Relaxed point defects in PCu3SSe3 (Cm)

Each is one defect in a periodic cell, named by the atoms that it adds and removes. Nearby atoms may have rearranged, and its site needn't be the most stable one. Unless it was free, the lattice is the bulk crystal's, which may come from another functional.

S in place of one P atom (Cu18P5S7Se18, charge +1), relaxed in r2SCAN:
48
Lattice="3.764 -7.6939 5.3311 -3.764 -7.6939 -5.3311 7.6831 3.847 -5.3322" pbc="T T T"
Cu 1.899 -5.85 -8.098
Cu 5.737 -5.617 -8.077
Cu 5.757 -2.058 -8.043
Se 3.821 -5.869 -6.666
Se -0.031 -5.711 -6.663
Se 3.819 -1.818 -6.657
Cu -0.038 -7.725 -5.273
P 3.884 -7.71 -5.343
Cu 7.567 -7.72 -5.307
P 0.041 -3.879 -5.34
Cu 3.754 -3.857 -5.3
P 7.675 -3.853 -5.338
P 3.881 0.013 -5.322
Cu 7.555 0.022 -5.336
S 5.597 -7.665 -4.088
S 1.785 -3.87 -4.123
S 5.607 0.011 -4.083
S -1.912 -7.674 -4.021
Se 2.032 -7.701 -4.011
Se 5.824 -3.825 -4.009
Se 5.68 -11.492 -3.833
Cu 1.854 -9.717 -2.752
Cu 5.693 -5.859 -2.762
Cu 1.893 -5.666 -2.789
Cu 9.462 -5.667 -2.794
Cu 1.858 -2.073 -2.79
Cu 5.637 -9.448 -2.729
Cu 5.695 -1.789 -2.74
Se -0.057 -1.931 -1.457
Se -0.082 -13.511 -1.381
Se 3.746 -9.708 -1.314
Se -0.044 -9.552 -1.326
Se 0 -5.859 -1.33
Se 7.585 -5.829 -1.3
Se 3.778 -5.692 -1.335
Se 3.768 -2.019 -1.345
Se 7.599 -1.872 -1.311
Cu 3.702 -7.697 0.043
P 3.813 -3.853 -0.021
S 0.068 -0.034 -0.019
Cu 7.523 -3.857 0.152
S 1.722 -7.693 1.226
Se 1.951 -11.564 1.332
Se 5.787 -7.691 1.333
Se 1.952 -3.817 1.319
S 5.522 -3.83 1.25
Cu 1.809 -5.853 2.527
Cu 5.555 -5.636 2.569

Se in place of one Cu atom (Cu17P6S6Se19, charge +1), loosely relaxed in r2SCAN:
48
Lattice="3.764 -7.6939 5.3311 -3.764 -7.6939 -5.3311 7.6831 3.847 -5.3322" pbc="T T T"
Cu 1.947 -5.912 -8.036
Cu 5.755 -1.938 -8.029
Se 3.889 -5.868 -6.651
Se 0.004 -5.496 -6.707
Se 3.832 -1.835 -6.614
Cu 7.643 -7.633 -5.369
P 4.025 -7.712 -5.32
Se -0.718 -7.645 -5.326
Cu 3.786 -3.867 -5.271
P 3.86 0.001 -5.29
Cu 7.513 -0.033 -5.301
Se 2.168 -7.694 -4.15
S 5.758 -7.69 -4.114
S 1.809 -3.847 -4.076
S 5.594 -0.007 -4.054
Se 5.851 -3.86 -3.998
Se 5.674 -11.533 -3.942
S -2.41 -7.642 -3.906
Cu 1.947 -9.661 -2.839
Cu -1.933 -9.54 -2.78
Cu 5.735 -5.913 -2.758
Cu 1.911 -5.727 -2.835
Cu 9.473 -5.654 -2.772
Cu 5.702 -9.452 -2.734
Cu 1.869 -2.076 -2.721
Cu 5.754 -1.821 -2.749
Se 0.012 -9.496 -1.411
Se 0.014 -5.864 -1.353
Se 3.792 -5.791 -1.361
Se 3.832 -2.228 -1.382
Se -0.067 -13.551 -1.325
Se 3.796 -9.618 -1.324
Se 7.607 -5.861 -1.288
Se -0.076 -1.854 -1.326
Se 7.652 -1.858 -1.317
P 3.866 -11.426 0.036
P 0.018 -7.7 -0.023
P 3.821 -3.971 0
P 11.18 -3.853 -0.045
Cu 7.43 -3.85 0.047
Cu 3.731 -7.687 0.089
S 1.729 -7.695 1.235
Se 1.971 -11.514 1.298
Se 1.93 -3.859 1.283
S 5.507 -3.848 1.265
Se 5.797 -7.715 1.398
Cu 1.819 -5.877 2.535
Cu 5.587 -5.657 2.559

Se in place of one P atom (Cu18P5S6Se19, charge +1), loosely relaxed in r2SCAN:
48
Lattice="3.764 -7.6939 5.3311 -3.764 -7.6939 -5.3311 7.6831 3.847 -5.3322" pbc="T T T"
Cu 1.876 -5.867 -8.074
Cu 5.798 -2.006 -7.965
Se 3.834 -5.87 -6.677
Se -0.045 -5.726 -6.652
Se 3.825 -1.824 -6.651
P 3.896 -7.715 -5.354
Cu 7.558 -7.727 -5.312
P 0.038 -3.889 -5.345
Cu 3.751 -3.862 -5.306
P 3.875 0.015 -5.323
Cu 7.528 0.026 -5.329
Cu -0.032 -7.737 -5.247
S 5.61 -7.68 -4.085
S 1.781 -3.887 -4.135
S 5.601 0.007 -4.071
Se 2.055 -7.69 -4.019
Se 5.824 -3.834 -4.017
S -1.806 -7.629 -3.903
Se 5.621 -11.49 -3.831
Cu 9.419 -5.687 -2.855
Cu 1.864 -9.7 -2.757
Cu 5.691 -5.867 -2.768
Cu 1.915 -5.663 -2.784
Cu 1.882 -2.084 -2.819
Cu -1.911 -9.463 -2.723
Cu 5.63 -9.442 -2.701
Cu 5.68 -1.804 -2.748
Se -0.089 -2.015 -1.548
Se -0.089 -13.455 -1.438
Se 3.74 -9.705 -1.293
Se -0.016 -9.571 -1.3
Se 0.052 -5.857 -1.291
Se 7.583 -5.835 -1.312
Se 3.784 -5.698 -1.326
Se 3.759 -2.001 -1.344
Se 7.592 -1.874 -1.329
P 0.004 -7.71 -0.001
P 3.806 -3.844 -0.031
Se 0.019 -0.077 -0.007
Cu 3.704 -7.694 0.065
Cu 7.477 -3.851 0.101
S 1.722 -7.677 1.241
S 5.507 -3.803 1.242
Se 1.95 -11.591 1.317
Se 5.791 -7.684 1.341
Se 1.937 -3.785 1.304
Cu 1.789 -5.823 2.508
Cu 5.577 -5.614 2.539

Cu in place of one S atom (Cu19P6S5Se18, charge +1), loosely relaxed in r2SCAN:
48
Lattice="3.764 -7.6939 5.3311 -3.764 -7.6939 -5.3311 7.6831 3.847 -5.3322" pbc="T T T"
Cu 1.898 -5.852 -8.098
Cu 5.815 -6.007 -7.805
Cu 5.843 -1.488 -7.634
Se 3.802 -5.828 -6.661
Se -0.035 -5.695 -6.702
Se 3.79 -1.832 -6.656
Cu 0.395 -7.715 -5.591
Cu 7.517 -7.728 -5.377
Cu 7.403 0.036 -5.404
P 3.911 -7.684 -5.329
P 0.075 -3.874 -5.334
Cu 3.756 -3.832 -5.299
P 7.654 -3.817 -5.309
S 5.631 -7.673 -4.102
S 1.785 -3.842 -4.097
S 5.549 0.024 -4.09
Se 5.845 -11.549 -4.031
Se 2.095 -7.685 -3.97
Se 5.783 -3.794 -3.984
Cu 9.267 -5.721 -2.918
Cu 1.963 -9.733 -2.763
Cu 5.713 -9.512 -2.83
Cu 5.693 -5.86 -2.795
Cu 2 -5.632 -2.802
Cu 1.693 -2.044 -2.752
Cu 9.428 -2.039 -2.731
Cu 5.603 -1.734 -2.714
Se -0.278 -1.858 -1.468
Se -0.092 -13.592 -1.354
Se 3.842 -9.732 -1.315
Se 0.063 -9.511 -1.312
Se 0.119 -5.857 -1.316
Se 7.528 -5.847 -1.291
Se 3.823 -5.726 -1.285
Se 3.641 -2.036 -1.31
Se 7.53 -1.818 -1.326
P 7.576 -7.686 0.026
P 3.861 -3.914 0.032
Cu 7.519 -3.824 0.042
P 0.047 -0.09 -0.018
Cu 3.671 -7.755 0.084
Cu 1.869 -1.318 0.36
Se 1.914 -11.608 1.242
S 1.678 -7.668 1.247
Se 1.863 -3.789 1.256
S 5.556 -3.838 1.267
Se 5.744 -7.697 1.377
Cu 5.541 -5.649 2.569

Cu in place of one S atom (Cu19P6S5Se18, charge -1), loosely relaxed in r2SCAN:
48
Lattice="3.764 -7.6939 5.3311 -3.764 -7.6939 -5.3311 7.6831 3.847 -5.3322" pbc="T T T"
Cu 1.938 -5.805 -8.073
Se 3.997 -5.805 -6.82
Se 0.007 -5.791 -6.652
Se 3.946 -1.776 -6.728
P 3.976 -7.65 -5.389
Cu 3.779 -3.826 -5.422
P 0.058 -3.941 -5.338
Cu 7.659 -7.836 -5.176
P 7.704 -3.887 -5.247
Cu 7.439 0.177 -5.21
Cu 0.054 -7.808 -5.118
Cu -2.193 -7.815 -4.468
S 1.82 -3.89 -4.152
Se 5.577 -11.533 -4.102
S 5.654 -7.703 -4.073
S 5.488 0.034 -4.058
Se 2.141 -7.669 -4.026
Se 5.784 -3.864 -3.98
Cu -0.778 -6.63 -3.125
Cu 9.295 -5.876 -2.923
Cu 9.385 -1.926 -2.9
Cu 1.919 -9.723 -2.785
Cu 5.755 -9.549 -2.751
Cu -1.492 -9.232 -2.766
Cu 1.76 -2.105 -2.774
Cu 5.569 -1.803 -2.773
Cu 5.601 -5.9 -2.738
Cu 1.755 -5.662 -2.74
Se -0.26 -1.894 -1.489
Se -0.201 -13.523 -1.442
Se 7.522 -1.788 -1.388
Se 3.809 -9.764 -1.303
Se 7.502 -5.862 -1.323
Se 3.684 -5.686 -1.295
Se 3.686 -1.986 -1.32
Se 0.135 -9.618 -1.141
Se -0.024 -5.819 -1.104
P 11.183 -3.87 -0.145
P 7.554 -7.719 -0.021
P 3.71 -3.829 0.013
Cu 7.307 -3.804 -0.03
Cu 3.637 -7.729 0.076
S 5.437 -3.841 1.249
S 1.699 -7.733 1.337
Se 5.718 -7.713 1.343
Se 1.878 -3.643 1.346
Se 2.056 -11.885 1.403
Cu 5.578 -5.658 2.603

Cu in place of one S atom (Cu19P6S5Se18, charge -3), loosely relaxed in r2SCAN:
48
Lattice="3.764 -7.6939 5.3311 -3.764 -7.6939 -5.3311 7.6831 3.847 -5.3322" pbc="T T T"
Cu 1.929 -5.814 -7.998
Se 4.27 -2.365 -7.348
Se 3.98 -5.957 -6.754
Se -0.035 -5.681 -6.66
Cu 3.821 -3.871 -5.526
P 3.886 -7.73 -5.366
P 7.732 -3.83 -5.184
Cu 7.636 -7.9 -5.06
Cu -0.355 -7.618 -5.127
Cu 7.428 0.216 -5.078
Se 5.476 -11.648 -4.179
S 1.895 -3.777 -4.206
Se 1.935 -7.65 -4.108
S 5.571 -7.743 -4.047
Se 5.772 -3.832 -3.983
S 5.433 0.067 -4.012
Cu -2.536 -7.516 -3.832
Cu -0.798 -8.974 -3.145
Cu -0.727 -6.365 -3.024
Cu 5.857 -9.669 -2.862
Cu 5.615 -5.901 -2.776
Cu 9.344 -5.846 -2.806
Cu 1.832 -5.604 -2.837
Cu 1.787 -1.99 -2.809
Cu 9.401 -1.898 -2.812
Cu 5.519 -1.781 -2.77
Cu 1.816 -9.588 -2.687
Se 3.874 -9.664 -1.39
Se -0.182 -1.915 -1.408
Se 7.481 -1.868 -1.373
Se -0.193 -13.55 -1.33
Se 7.475 -5.938 -1.321
Se 3.708 -5.629 -1.308
Se 3.648 -1.916 -1.3
Se 0.055 -9.601 -1.035
Se 0.154 -5.742 -0.976
Cu 7.231 -3.898 -0.079
P 3.856 -11.497 -0.023
P 7.48 -7.849 -0.008
P 11.215 -3.925 -0.023
P 3.688 -3.762 0.037
Cu 3.635 -7.686 0.069
S 5.429 -3.746 1.27
Se 2.102 -11.805 1.44
S 1.733 -7.723 1.402
Se 5.637 -7.556 1.423
Se 1.918 -3.539 1.479
Cu 5.535 -5.522 2.652

Cu in place of one Se atom (Cu19P6S6Se17, charge +1), loosely relaxed in r2SCAN:
48
Lattice="3.764 -7.6939 5.3311 -3.764 -7.6939 -5.3311 7.6831 3.847 -5.3322" pbc="T T T"
Cu 5.395 -1.976 -8.376
Cu 1.968 -5.91 -8.118
Cu 5.72 -5.663 -8.085
Se 0.03 -5.688 -6.685
Se 3.835 -5.873 -6.634
Se 3.907 -1.898 -6.604
P 3.869 -7.724 -5.337
Cu 7.57 -7.655 -5.313
Cu -0.06 -7.644 -5.278
P 3.852 -0.017 -5.32
Cu 3.72 -3.914 -5.219
Cu 7.531 0.303 -5.086
S -2.037 -7.734 -4.108
S 5.59 -7.738 -4.103
S 1.743 -3.774 -4.076
S 5.578 -0.044 -4.066
Se 5.818 -11.561 -4.024
Se 1.987 -7.73 -3.99
Se 5.843 -3.859 -4.003
Cu 2.138 -5.624 -2.992
Cu 5.62 -5.929 -2.809
Cu 5.668 -1.858 -2.759
Cu 1.883 -9.729 -2.688
Cu 5.789 -9.536 -2.749
Cu 1.883 -1.982 -2.747
Cu 9.414 -5.747 -2.591
Se -0.036 -1.829 -1.356
Se 7.584 -1.842 -1.354
Se -0.038 -13.537 -1.317
Se 3.837 -9.712 -1.345
Se -0.045 -9.474 -1.339
Se 7.488 -5.876 -1.306
Se 3.684 -5.723 -1.268
Se 3.781 -1.988 -1.314
Cu 1.244 -5.731 -0.423
P 3.812 -11.549 -0.027
P 0.061 -7.588 0
P 3.862 -3.783 0.015
Cu 7.514 -3.831 0.029
Cu 3.64 -7.777 0.106
Se 1.972 -11.501 1.321
S 1.715 -7.864 1.339
Se 5.771 -7.676 1.338
Se 1.938 -3.926 1.319
S 5.558 -3.811 1.257
Cu 1.823 -5.992 2.552
Cu 5.628 -5.626 2.579
P 3.755 -7.692 5.317

Cu in place of one Se atom (Cu19P6S6Se17, charge -1), loosely relaxed in r2SCAN:
48
Lattice="3.764 -7.6939 5.3311 -3.764 -7.6939 -5.3311 7.6831 3.847 -5.3322" pbc="T T T"
Cu 1.972 -5.905 -8.12
Cu 5.603 -5.663 -8.107
Cu 5.604 -1.991 -8.065
Se 3.806 -5.877 -6.607
Se 0.124 -5.751 -6.566
Se 3.725 -1.86 -6.619
Cu -0.602 -7.636 -5.469
P 3.968 -7.748 -5.28
P 0.18 -3.846 -5.321
P 7.671 -3.834 -5.268
Cu 7.603 0.03 -5.268
Cu 3.781 -3.877 -5.244
S 5.915 -7.727 -4.387
S 5.588 -0.007 -4.108
Se 5.744 -11.528 -4.011
S -2.229 -7.662 -4.014
S 1.856 -3.92 -3.977
Se 5.814 -3.893 -3.929
Cu 3.203 -7.772 -3.209
Cu 5.666 -9.388 -2.902
Cu 5.673 -6.075 -2.898
Cu 5.674 -1.798 -2.766
Cu 9.441 -5.728 -2.73
Cu 1.958 -2.049 -2.702
Cu 1.817 -9.889 -2.487
Cu 1.738 -5.519 -2.489
Se 3.726 -6.172 -1.554
Se 0.017 -13.611 -1.424
Se -0.133 -9.429 -1.405
Se 3.794 -9.384 -1.443
Se 7.625 -1.833 -1.392
Se 7.521 -5.877 -1.325
Se -0.18 -5.837 -1.272
Se -0.051 -1.847 -1.342
Se 3.851 -1.859 -1.205
Cu 0.182 -11.512 -0.201
P 3.895 -3.824 -0.061
P 7.604 -7.703 0.011
Cu 7.49 -3.824 0.005
P 11.346 -3.846 -0.026
Cu 3.695 -7.726 0.282
Se 2.038 -11.566 1.296
S 1.696 -7.721 1.322
Se 2.028 -3.797 1.304
S 5.585 -3.698 1.275
Se 5.806 -7.644 1.421
Cu 1.844 -5.838 2.531
Cu 5.786 -5.512 2.595

Cu in place of one Se atom (Cu19P6S6Se17, charge -3), loosely relaxed in r2SCAN:
48
Lattice="3.764 -7.6939 5.3311 -3.764 -7.6939 -5.3311 7.6831 3.847 -5.3322" pbc="T T T"
P 3.921 -3.837 -10.64
Cu 5.745 -2.053 -8.056
Cu 2.028 -5.888 -8.043
Se 3.987 -5.873 -6.673
Se 0.087 -5.755 -6.603
Se 3.802 -1.876 -6.597
P 4.043 -7.778 -5.325
P 0.137 -3.848 -5.35
Cu 3.718 -3.926 -5.216
P 7.628 -3.85 -5.181
Cu 7.583 0.141 -5.159
Cu 0.231 -7.527 -4.929
S 5.881 -7.839 -4.214
S -2.018 -7.659 -4.114
Se 5.758 -11.569 -4.022
S 1.723 -11.165 -3.976
S 1.748 -3.942 -3.986
S 5.567 -0.003 -4.035
Cu 2.501 -7.551 -3.881
Se 5.754 -3.926 -3.818
Cu 0.898 -9.131 -3.282
Cu 1.067 -5.977 -3.043
Cu -1.76 -9.474 -2.774
Cu 5.574 -6.094 -2.782
Cu 1.955 -2.008 -2.773
Cu 5.664 -9.535 -2.723
Cu 9.422 -5.635 -2.672
Cu 5.644 -1.809 -2.679
Se 3.37 -6.369 -1.986
Se 0.126 -13.606 -1.418
Se 3.688 -9.815 -1.375
Se 7.716 -1.859 -1.444
Se 7.469 -5.846 -1.297
Se -0.031 -1.822 -1.334
Se 0.036 -9.524 -1.161
Se 3.782 -1.817 -1.203
Se -0.19 -5.817 -1.068
Cu 3.614 -7.778 -0.096
P 3.961 -3.865 -0.148
Cu 0.119 -11.684 0.029
P 7.598 -7.689 0.028
Cu 7.394 -3.74 0.095
S 1.753 -7.708 1.279
Se 5.677 -7.611 1.274
Se 2.061 -3.799 1.277
Se 2.044 -11.541 1.375
Cu 5.841 -5.447 2.421
Cu 1.974 -5.837 2.511

Cu in place of one Se atom (Cu19P6S6Se17, charge -2, atomic moments summing to 0.8 μB), loosely relaxed in r2SCAN:
48
Lattice="3.764 -7.6939 5.3311 -3.764 -7.6939 -5.3311 7.6831 3.847 -5.3322" pbc="T T T"
Cu 5.742 -2.057 -8.051
Cu 2.026 -5.881 -8.043
Se 3.993 -5.884 -6.675
Se 0.095 -5.753 -6.597
Se 3.798 -1.879 -6.597
P 7.679 -11.534 -5.323
P 4.111 -7.756 -5.304
P 0.112 -3.848 -5.348
Cu 3.731 -3.929 -5.228
P 7.633 -3.854 -5.192
Cu 7.566 0.134 -5.163
Cu 0.204 -7.531 -4.918
S 5.93 -7.832 -4.201
S -2.035 -7.661 -4.112
Se 5.779 -11.566 -4.014
S 1.758 -3.922 -4.019
S 5.545 0.005 -4.038
Cu 2.484 -7.544 -3.921
Se 5.773 -3.925 -3.83
Cu 0.909 -9.155 -3.269
Cu 1.086 -5.938 -3.03
Cu -1.766 -9.464 -2.773
Cu 5.599 -6.095 -2.784
Cu 1.954 -2.01 -2.755
Cu 5.669 -9.533 -2.719
Cu 9.438 -5.633 -2.676
Cu 5.658 -1.814 -2.694
Se 3.386 -6.284 -1.997
Se 0.106 -13.607 -1.419
Se 3.697 -9.821 -1.389
Se 7.697 -1.84 -1.408
Se 7.495 -5.841 -1.296
Se -0.031 -1.833 -1.327
Se 0.022 -9.533 -1.161
Se 3.8 -1.851 -1.2
Se -0.191 -5.817 -1.07
Cu 3.597 -7.749 -0.133
P 3.894 -3.866 -0.098
Cu 0.157 -11.684 -0.002
P 7.585 -7.693 0.023
Cu 7.411 -3.755 0.093
S 1.748 -7.704 1.269
Se 5.677 -7.633 1.274
Se 2.018 -3.806 1.312
S 5.478 -3.512 1.335
Se 2.045 -11.543 1.386
Cu 5.824 -5.481 2.439
Cu 1.931 -5.849 2.523

Cu in place of one P atom (Cu19P5S6Se18, charge -4), loosely relaxed in r2SCAN:
48
Lattice="3.764 -7.6939 5.3311 -3.764 -7.6939 -5.3311 7.6831 3.847 -5.3322" pbc="T T T"
Cu 1.876 -5.834 -8.116
Cu 5.811 -5.629 -7.975
Se 3.823 -5.914 -6.719
Se -0.027 -5.75 -6.671
Se 3.827 -1.841 -6.737
Cu 3.761 -3.875 -5.396
Cu 7.444 0.116 -5.35
Cu 7.57 -7.871 -5.302
Cu -3.711 -7.665 -5.279
P 3.891 -7.743 -5.326
P 0.026 -3.912 -5.32
Cu -0.114 -7.663 -5.2
S 5.66 -7.708 -4.079
S 1.831 -3.905 -4.147
S 5.569 0 -4.086
Se 5.721 -11.526 -3.976
Se 1.959 -7.716 -4.001
Se 5.804 -3.853 -4.041
S -1.931 -7.714 -3.945
Cu 5.601 -9.531 -2.764
Cu 5.706 -5.896 -2.761
Cu 1.833 -2.131 -2.786
Cu 5.652 -1.818 -2.776
Cu 1.873 -9.719 -2.722
Cu -1.858 -5.867 -2.749
Cu 1.881 -5.668 -2.743
Se -0.055 -13.503 -1.447
Se -0.028 -1.875 -1.418
Se 7.604 -1.855 -1.389
Se 7.611 -5.85 -1.328
Se 3.793 -5.727 -1.325
Se 3.76 -2.003 -1.333
Se 3.761 -9.695 -1.24
Se 0.003 -9.602 -1.218
Se 0 -5.809 -1.249
P 0.031 -7.692 -0.014
P 7.606 -7.708 -0.016
P 3.775 -3.807 0.024
Cu 3.669 -7.662 0.121
Cu 7.525 -3.807 0.059
S 5.556 -3.788 1.19
Se 1.929 -11.546 1.334
S 1.697 -7.662 1.314
Se 1.874 -3.733 1.266
Se 5.779 -7.71 1.383
Cu 1.862 -5.76 2.471
Cu 5.588 -5.578 2.524
Cu 1.851 -9.489 2.576

Cu in place of one P atom (Cu19P5S6Se18, charge -2), loosely relaxed in r2SCAN:
48
Lattice="3.764 -7.6939 5.3311 -3.764 -7.6939 -5.3311 7.6831 3.847 -5.3322" pbc="T T T"
Cu 1.814 -5.821 -8.1
Cu 5.764 -5.653 -8.031
Se 3.797 -5.874 -6.713
Se 3.805 -1.838 -6.706
Se -0.046 -5.718 -6.628
Cu 3.741 -3.864 -5.355
Cu 7.526 0.098 -5.368
Cu 7.566 -7.805 -5.331
Cu -3.679 -7.706 -5.28
P 3.899 -7.709 -5.341
P 0.033 -3.88 -5.324
P 7.683 -3.857 -5.324
Cu -0.088 -7.707 -5.217
S 5.631 -7.718 -4.072
S 1.797 -3.882 -4.122
S 5.612 0.034 -4.086
Se 5.747 -11.534 -3.985
S -1.896 -7.7 -3.96
Se 2.014 -7.715 -4.023
Se 5.795 -3.837 -4.013
Cu 5.606 -9.551 -2.754
Cu 5.695 -5.899 -2.757
Cu 1.866 -5.69 -2.775
Cu 1.821 -2.076 -2.809
Cu 5.677 -1.778 -2.759
Cu 1.872 -9.723 -2.739
Cu -1.898 -5.898 -2.696
Se -0.03 -13.54 -1.426
Se -0.048 -1.854 -1.444
Se 7.61 -1.847 -1.35
Se -0.019 -9.584 -1.273
Se -0.002 -5.833 -1.271
Se 7.606 -5.848 -1.326
Se 3.772 -5.703 -1.321
Se 3.76 -1.995 -1.342
Se 3.75 -9.675 -1.247
P 7.633 -7.693 -0.01
P 3.797 -3.822 -0.003
Cu 3.678 -7.666 0.121
Cu 7.54 -3.843 0.078
S 5.554 -3.794 1.191
Se 1.929 -11.59 1.333
S 1.684 -7.677 1.298
Se 1.894 -3.782 1.296
Se 5.801 -7.672 1.365
Cu 1.842 -9.537 2.525
Cu 1.874 -5.814 2.53
Cu 5.579 -5.575 2.531

Cu in place of one P atom (Cu19P5S6Se18, charge -3, atomic moments summing to 0.9 μB), loosely relaxed in r2SCAN:
48
Lattice="3.764 -7.6939 5.3311 -3.764 -7.6939 -5.3311 7.6831 3.847 -5.3322" pbc="T T T"
Cu 1.828 -5.825 -8.107
Cu 5.779 -5.657 -8.011
Se 3.799 -5.889 -6.718
Se 3.821 -1.839 -6.714
Se -0.04 -5.717 -6.633
Cu 3.754 -3.871 -5.373
Cu 7.544 -7.824 -5.334
Cu -3.671 -7.696 -5.286
P 3.899 -7.714 -5.338
P 0.028 -3.884 -5.325
Cu 7.47 0.127 -5.34
Cu -0.092 -7.696 -5.204
S 5.631 -7.714 -4.069
S 1.804 -3.891 -4.138
S 5.576 0.014 -4.071
Se 5.743 -11.539 -3.988
Se 2.002 -7.721 -4.016
Se 5.803 -3.845 -4.023
S -1.899 -7.701 -3.94
Cu 5.623 -9.557 -2.763
Cu 5.696 -5.897 -2.753
Cu 1.863 -5.689 -2.769
Cu 1.816 -2.095 -2.806
Cu 5.673 -1.803 -2.754
Cu 1.878 -9.727 -2.727
Cu -1.866 -5.882 -2.696
Se -0.03 -13.526 -1.436
Se -0.053 -1.863 -1.439
Se 7.613 -1.847 -1.353
Se -0.01 -9.585 -1.256
Se 7.613 -5.848 -1.334
Se 3.772 -5.696 -1.322
Se 3.752 -1.992 -1.346
Se 3.766 -9.679 -1.249
Se 0.006 -5.809 -1.245
P 0.015 -7.698 -0.003
P 7.62 -7.697 -0.015
P 3.785 -3.809 0.007
Cu 3.676 -7.658 0.12
Cu 7.535 -3.843 0.071
S 5.552 -3.787 1.183
Se 1.929 -11.589 1.316
S 1.686 -7.674 1.303
Se 1.886 -3.778 1.281
Se 5.792 -7.677 1.373
Cu 1.846 -9.536 2.519
Cu 1.872 -5.805 2.517
Cu 5.592 -5.569 2.526

Cu in place of one P atom (Cu19P5S6Se18, charge -1, atomic moments summing to 0.8 μB), loosely relaxed in r2SCAN:
48
Lattice="3.764 -7.6939 5.3311 -3.764 -7.6939 -5.3311 7.6831 3.847 -5.3322" pbc="T T T"
Cu 3.981 -3.852 -10.568
Cu 1.838 -5.833 -8.119
Se 3.821 -5.872 -6.724
Se 3.821 -1.851 -6.72
Se -0.015 -5.697 -6.645
P 3.906 -7.703 -5.353
Cu 3.739 -3.866 -5.359
Cu 7.556 -7.759 -5.349
Cu -0.027 -7.696 -5.266
P 0.052 -3.856 -5.322
P 7.687 -3.852 -5.31
Cu 7.507 0.064 -5.349
S 5.629 -7.712 -4.084
S 1.803 -3.864 -4.107
S 5.589 0.019 -4.086
Se 5.695 -11.546 -4.025
S -1.85 -7.683 -4.014
Se 2.052 -7.699 -4.028
Se 5.797 -3.85 -4.02
Cu 1.873 -9.706 -2.756
Cu 5.63 -9.559 -2.785
Cu 5.691 -5.9 -2.758
Cu 1.882 -5.68 -2.774
Cu 1.804 -2.07 -2.761
Cu 5.674 -1.796 -2.768
Cu -1.902 -9.48 -2.743
Cu -1.876 -5.897 -2.722
Se -0.056 -13.531 -1.383
Se -0.075 -1.87 -1.39
Se 3.769 -9.673 -1.276
Se -0.014 -9.555 -1.295
Se 7.592 -5.859 -1.322
Se 0.008 -5.839 -1.277
Se 3.775 -5.706 -1.31
Se 3.768 -2.007 -1.336
Se 7.592 -1.852 -1.343
P 7.613 -7.705 -0.013
P 3.787 -3.836 0.002
Cu 3.683 -7.679 0.126
Cu 7.465 -3.84 0.077
S 5.519 -3.816 1.232
Se 1.937 -11.583 1.316
S 1.692 -7.677 1.307
Se 1.902 -3.793 1.304
Se 5.789 -7.677 1.386
Cu 1.831 -9.545 2.545
Cu 1.854 -5.815 2.564
Cu 5.57 -5.594 2.589

P in place of one S atom (Cu18P7S5Se18, charge -1), relaxed in r2SCAN:
48
Lattice="3.764 -7.6939 5.3311 -3.764 -7.6939 -5.3311 7.6831 3.847 -5.3322" pbc="T T T"
Cu 1.927 -5.858 -8.104
Cu 5.717 -5.677 -8.113
Se 3.844 -5.866 -6.663
Se 0.02 -5.679 -6.668
Se 3.844 -1.82 -6.687
P -3.671 -7.695 -5.257
Cu -0.131 -7.701 -5.274
P 3.861 -7.703 -5.325
Cu 7.57 -7.728 -5.29
P 0.053 -3.849 -5.334
Cu 3.739 -3.833 -5.315
Cu 7.567 0.033 -5.3
S 5.597 -7.702 -4.088
S 1.786 -3.841 -4.096
S 5.585 0.02 -4.099
Se 5.802 -11.54 -4.042
P -1.976 -7.694 -4.004
Se 1.975 -7.704 -4.025
Se 5.822 -3.839 -4.016
Cu 1.863 -9.728 -2.752
Cu 5.679 -9.53 -2.771
Cu -1.943 -5.865 -2.783
Cu 5.67 -5.88 -2.778
Cu 1.845 -5.666 -2.777
Cu 9.491 -5.625 -2.753
Cu 5.656 -1.791 -2.787
Cu 9.503 -2.068 -2.741
Cu 1.841 -2.036 -2.749
Se 7.569 -1.832 -1.351
Se -0.042 -13.564 -1.325
Se 3.782 -9.7 -1.326
Se -0.045 -9.549 -1.317
Se 7.574 -5.864 -1.335
Se -0.038 -5.846 -1.308
Se 3.762 -5.69 -1.346
Se 3.77 -2.026 -1.34
Se -0.061 -1.823 -1.329
P 0.002 -7.7 -0.016
Cu 3.693 -7.688 0.036
P 7.606 -7.696 0.004
P 3.807 -3.853 0
Cu 7.504 -3.841 0.025
S 1.72 -7.689 1.232
S 5.542 -3.836 1.231
Se 1.972 -11.508 1.328
Se 1.961 -3.879 1.33
Se 5.75 -7.675 1.353
Cu 5.623 -5.625 2.589

P in place of one Cu atom (Cu17P7S6Se18, charge +2), loosely relaxed in r2SCAN:
48
Lattice="3.764 -7.6939 5.3311 -3.764 -7.6939 -5.3311 7.6831 3.847 -5.3322" pbc="T T T"
Cu 2.053 -5.878 -8.12
P 5.585 -1.863 -7.991
Se 0.073 -5.692 -6.779
Se 3.894 -5.839 -6.655
Se 3.757 -1.721 -6.529
Cu 0.068 -7.714 -5.496
P 0.189 -3.909 -5.451
P 3.88 -7.692 -5.336
P 7.651 -3.962 -5.294
Cu 3.852 -3.853 -5.312
Cu 7.525 0.114 -5.294
Cu 7.557 -7.738 -5.179
S -1.884 -8.034 -4.377
S 1.847 -3.836 -4.185
S 5.565 -7.666 -4.055
Se 5.922 -11.547 -4.009
Se 1.993 -7.695 -4.048
Se 5.844 -3.844 -3.954
S 5.597 0.014 -4.043
Cu 1.77 -5.635 -2.855
Cu 1.891 -9.714 -2.79
Cu -1.892 -9.602 -2.76
Cu 5.718 -9.512 -2.792
Cu 5.519 -5.888 -2.715
Cu 1.86 -2.127 -2.749
Cu 5.746 -1.792 -2.741
Cu 9.308 -5.484 -2.568
Se 3.807 -9.718 -1.36
Se -0.11 -5.684 -1.393
Se 3.81 -2.116 -1.412
Se -0.104 -1.844 -1.438
Se -0.01 -13.54 -1.256
Se 0.002 -9.606 -1.312
Se 3.629 -5.754 -1.321
Se 7.645 -1.824 -1.323
Se 7.418 -5.769 -1.225
P 3.778 -3.891 -0.016
P 0.107 -0.079 -0.041
Cu 3.725 -7.733 0.061
Cu 7.519 -3.765 0.115
P 7.576 -7.542 0.165
S 1.725 -7.737 1.207
S 5.492 -3.839 1.234
Se 1.918 -3.937 1.312
Se 5.738 -7.688 1.44
Se 1.816 -11.422 1.545
Cu 1.899 -5.98 2.574
Cu 5.582 -5.597 2.604
